Relaxed point defects in NbVO5 (P21/c)

Each is one defect in a periodic cell, named by the atoms that it adds and removes. Nearby atoms may have rearranged, and its site needn't be the most stable one. Unless it was free, the lattice is the bulk crystal's, which may come from another functional.

One interstitial H atom (HNb16O80V16, charge +1), loosely relaxed in r2SCAN+rVV10:
113
Lattice="0 10.9006 0 -6.8586 0 11.8383 6.8507 0 11.8582" pbc="T T T"
O 0.501 8.526 1.889
O 0.437 3.148 1.986
Nb -0.47 1.403 2.278
Nb -0.581 6.883 2.343
O -1.49 5.166 2.691
O -1.499 10.697 2.702
O 0.517 1.234 3.96
O 0.501 6.655 3.966
V 1.698 1.475 5.21
V 1.689 6.919 5.199
O -1.884 4.295 5.315
O -1.923 9.819 5.347
O 1.538 3.027 5.842
O 1.536 8.472 5.831
O 1.456 0.316 6.438
O 1.478 5.769 6.439
V -1.954 3.928 7
V -1.967 9.389 7.018
O -2.565 2.368 7.227
O -2.583 7.825 7.209
O 3.597 4.175 7.353
O 3.584 9.63 7.352
Nb 1.616 4.145 7.637
O -0.364 9.456 7.647
Nb 1.605 9.593 7.634
O -0.36 4.03 7.651
O -2.95 5.085 7.769
O -2.929 10.526 7.849
Nb -4.02 1.276 8.291
Nb -4.013 6.728 8.295
O 1.747 2.439 8.581
O -4.933 2.968 8.612
O 1.743 7.888 8.583
O -4.938 8.418 8.615
O 1.684 5.164 9.216
O 1.676 10.613 9.211
O -2.909 1.517 9.891
O -2.896 6.964 9.877
O 3.787 1.267 10.145
O 3.793 6.733 10.131
Nb 1.818 1.418 10.161
Nb 1.823 6.87 10.163
O -0.16 1.453 10.44
O -0.153 6.915 10.453
O 6.008 5.096 10.557
O 6.029 10.553 10.578
V 5.399 1.215 10.757
V 5.391 6.655 10.774
V -1.726 1.256 11.124
V -1.721 6.714 11.129
O -5.391 3.789 11.291
O -5.307 9.264 11.259
O 1.974 3.043 11.351
O 1.993 8.498 11.357
O -1.883 5.155 11.755
O -1.883 10.599 11.757
O 1.88 0.305 11.961
O 1.881 5.752 11.958
O 5.387 1.658 12.421
O -1.967 2.405 12.364
O -1.97 7.858 12.366
O 5.323 7.04 12.453
V 1.728 4.195 12.586
V 1.744 9.649 12.588
V -5.407 4.236 12.943
V -5.363 9.647 12.912
O -5.98 0.357 13.133
O -5.997 5.812 13.128
O 0.157 3.997 13.269
O 0.173 9.442 13.279
Nb -1.813 4.032 13.54
Nb -1.783 9.491 13.548
O -3.804 4.148 13.56
O -3.79 9.578 13.565
O 2.898 3.953 13.835
O 2.916 9.421 13.837
O -1.709 0.291 14.498
O -1.686 5.74 14.495
O 4.794 2.357 15.095
O -1.742 3.015 15.126
O 4.947 7.939 15.08
O -1.738 8.47 15.129
H 4.122 1.634 15.349
Nb 3.984 4.268 15.443
Nb 4.054 9.608 15.43
O 3.063 0.524 15.821
O 2.947 5.857 15.892
O 0.368 1.405 16.045
Nb -1.618 1.315 16.084
Nb -1.641 6.761 16.072
O 0.358 6.915 16.062
O -3.606 6.732 16.329
O -3.594 1.285 16.363
O 2.553 3.103 16.495
O 2.554 8.591 16.478
V 1.959 1.534 16.695
V 1.938 7.021 16.705
O -1.471 5.14 17.257
O -1.475 10.581 17.261
O -1.53 2.433 17.866
O -1.565 7.874 17.87
O 1.936 1.086 18.347
O 1.885 6.611 18.356
V -1.697 3.991 18.5
V -1.715 9.431 18.498
O -0.51 4.259 19.728
O -0.524 9.685 19.734
O 1.507 0.242 21.011
O 1.524 5.684 21.02
Nb 0.59 3.999 21.332
Nb 0.585 9.452 21.322
O -0.513 2.349 21.743
O -0.492 7.812 21.821

One interstitial H atom (HNb16O80V16, charge -1), loosely relaxed in r2SCAN+rVV10:
113
Lattice="0 10.9006 0 -6.8586 0 11.8383 6.8507 0 11.8582" pbc="T T T"
O 0.268 8.561 1.67
O 0.47 3.165 1.974
Nb -0.604 7.028 2.242
Nb -0.637 1.514 2.416
O -1.479 5.224 2.786
O -1.452 10.685 2.762
O 0.512 6.815 3.897
O 0.469 1.33 4.044
V 1.757 1.466 5.178
V 1.666 6.953 5.158
O -1.951 9.769 5.349
O -1.971 4.333 5.395
O 1.751 3.033 5.822
O 1.607 8.497 5.837
O 1.497 0.331 6.429
O 1.347 5.771 6.373
V -1.957 9.345 7.015
V -1.979 3.886 7.058
O -2.552 7.768 7.242
O -2.581 2.328 7.289
O 3.601 4.404 7.383
O 3.603 9.661 7.448
O -0.332 3.91 7.606
Nb 1.607 4.186 7.573
O -0.347 9.456 7.602
Nb 1.639 9.615 7.628
O -2.911 5.035 7.905
O -2.927 10.458 7.863
Nb -4.059 1.17 8.332
Nb -4.038 6.713 8.278
O 1.887 2.488 8.548
O 1.723 7.906 8.571
O -4.926 2.887 8.673
O -4.942 8.356 8.661
O 1.584 5.176 9.179
O 1.601 10.666 9.196
O -2.918 1.362 9.948
O -2.953 6.936 9.918
O 3.734 6.655 10.045
Nb 1.808 1.475 10.122
Nb 1.773 6.863 10.142
O 3.765 1.231 10.211
O -0.169 1.718 10.297
O -0.2 6.961 10.399
O 5.93 4.979 10.501
O 5.985 10.493 10.595
V 5.307 6.54 10.736
V 5.39 1.17 10.786
V -1.632 1.29 11.097
V -1.742 6.712 11.125
O -5.414 3.806 11.278
O 2.014 8.493 11.311
O 2.008 3.048 11.374
O -5.381 9.183 11.363
O -1.454 10.631 11.722
O -1.84 5.158 11.766
O 1.688 0.302 11.904
O 1.809 5.757 11.937
O -1.964 2.402 12.353
O 5.16 6.859 12.41
O -1.949 7.876 12.357
O 5.395 1.602 12.453
V 1.745 9.644 12.549
V 1.716 4.202 12.603
V -5.419 4.256 12.936
O -6.036 5.824 13.108
V -5.295 9.833 13.134
O -5.921 0.471 13.239
O -3.567 9.934 13.21
O 0.158 3.954 13.295
O 0.279 9.275 13.375
O -3.798 4.19 13.538
Nb -1.695 9.514 13.509
Nb -1.827 4.016 13.57
O 3.01 9.522 13.712
O 2.899 3.994 13.83
O -1.502 0.267 14.533
O -1.675 5.731 14.508
H -5.142 9.497 14.701
O 4.85 7.945 15.031
O 4.864 2.508 15.08
O -1.796 2.986 15.13
O -1.873 8.476 15.087
Nb 4.039 4.273 15.444
Nb 4.024 9.644 15.411
O 2.905 0.396 15.836
O 2.876 5.87 15.843
Nb -1.602 1.278 16.122
Nb -1.658 6.796 16.071
O 0.312 6.959 16.052
O -3.609 1.144 16.229
O 0.338 1.528 16.163
O -3.626 6.659 16.345
O 2.53 8.57 16.438
O 2.573 3.084 16.537
V 1.978 1.528 16.723
V 1.918 7.008 16.677
O -1.434 5.152 17.247
O -1.436 10.63 17.365
O -1.769 2.461 17.862
O -1.602 7.889 17.864
O 1.922 6.573 18.341
O 1.958 1.056 18.384
V -1.75 4.029 18.492
V -1.682 9.427 18.585
O -0.503 4.15 19.688
O -0.531 9.58 19.81
O 1.487 0.151 21.044
O 1.484 5.628 20.967
Nb 0.584 3.951 21.323
Nb 0.629 9.333 21.568
O -0.519 2.272 21.751
O -0.533 7.703 21.844

One interstitial H atom (HNb16O80V16, atomic moments summing to 0.5 μB), loosely relaxed in r2SCAN+rVV10:
113
Lattice="0 10.9006 0 -6.8586 0 11.8383 6.8507 0 11.8582" pbc="T T T"
O 0.473 8.507 1.824
O 0.509 3.085 1.905
Nb -0.608 1.465 2.363
Nb -0.616 6.892 2.357
O -1.496 5.19 2.711
O -1.481 10.652 2.704
H 1.617 9.848 3.779
O 0.467 1.286 4.006
O 0.507 6.69 3.963
V 1.7 1.465 5.198
V 1.707 6.897 5.192
O -1.932 4.35 5.349
O -1.936 9.803 5.347
O 1.613 3.025 5.838
O 1.61 8.45 5.85
O 1.444 0.315 6.437
O 1.44 5.753 6.43
V -1.964 3.937 7.018
V -1.971 9.386 7.013
O -2.575 2.375 7.239
O -2.589 7.826 7.234
O 3.599 4.246 7.366
O 3.594 9.686 7.377
O -0.351 3.993 7.633
Nb 1.619 4.133 7.628
O -0.353 9.434 7.621
Nb 1.609 9.59 7.624
O -2.923 5.082 7.848
O -2.921 10.532 7.848
Nb -4.031 1.273 8.283
Nb -4.037 6.72 8.283
O 1.783 2.421 8.555
O -4.938 2.969 8.599
O 1.776 7.877 8.557
O -4.937 8.418 8.617
O 1.658 5.14 9.22
O 1.642 10.601 9.216
O -2.934 1.491 9.906
O -2.933 6.945 9.903
O 3.775 1.259 10.139
O 3.783 6.714 10.111
Nb 1.814 6.859 10.139
Nb 1.808 1.413 10.15
O -0.175 1.524 10.385
O -0.172 6.931 10.36
O 5.993 5.093 10.537
O 5.996 10.554 10.552
V 5.381 1.212 10.767
V 5.375 6.651 10.775
V -1.713 1.27 11.108
V -1.709 6.709 11.098
O -5.357 3.826 11.248
O -5.337 9.348 11.241
O 1.977 3.04 11.334
O 1.97 8.479 11.332
O -1.814 5.148 11.739
O -1.784 10.606 11.741
O 1.829 0.292 11.938
O 1.834 5.75 11.943
O -1.917 7.858 12.343
O 5.343 1.619 12.439
O -1.963 2.409 12.356
O 5.278 7.009 12.452
V 1.724 4.189 12.576
V 1.735 9.629 12.574
V -5.391 4.236 12.917
V -5.385 9.685 12.924
O -6.024 5.787 13.135
O -5.992 0.334 13.203
O 0.177 3.958 13.293
O 0.198 9.4 13.309
Nb -1.808 4.04 13.536
O -3.778 4.195 13.53
Nb -1.79 9.485 13.532
O -3.753 9.6 13.495
O 2.924 3.957 13.794
O 2.952 9.405 13.777
O -1.659 0.289 14.485
O -1.656 5.747 14.479
O 4.902 2.473 15.084
O -1.781 3.02 15.121
O 4.923 7.928 15.097
O -1.784 8.471 15.125
Nb 4.013 4.173 15.425
Nb 4.028 9.632 15.414
O 2.903 0.362 15.844
O 2.909 5.82 15.858
Nb -1.631 1.315 16.07
O 0.338 1.464 16.078
Nb -1.62 6.766 16.063
O 0.347 6.912 16.062
O -3.614 1.237 16.311
O -3.604 6.659 16.321
O 2.568 3.073 16.471
O 2.571 8.528 16.452
V 1.953 1.508 16.684
V 1.956 6.968 16.685
O -1.454 5.136 17.249
O -1.477 10.585 17.253
O -1.616 2.43 17.861
O -1.617 7.876 17.866
O 1.931 1.093 18.349
O 1.915 6.557 18.357
V -1.715 3.997 18.49
V -1.723 9.441 18.497
O -0.515 4.229 19.709
O -0.517 9.672 19.713
O 1.48 0.251 20.987
O 1.484 5.696 21.007
Nb 0.585 3.996 21.329
Nb 0.585 9.451 21.333
O -0.524 2.359 21.774
O -0.504 7.816 21.832
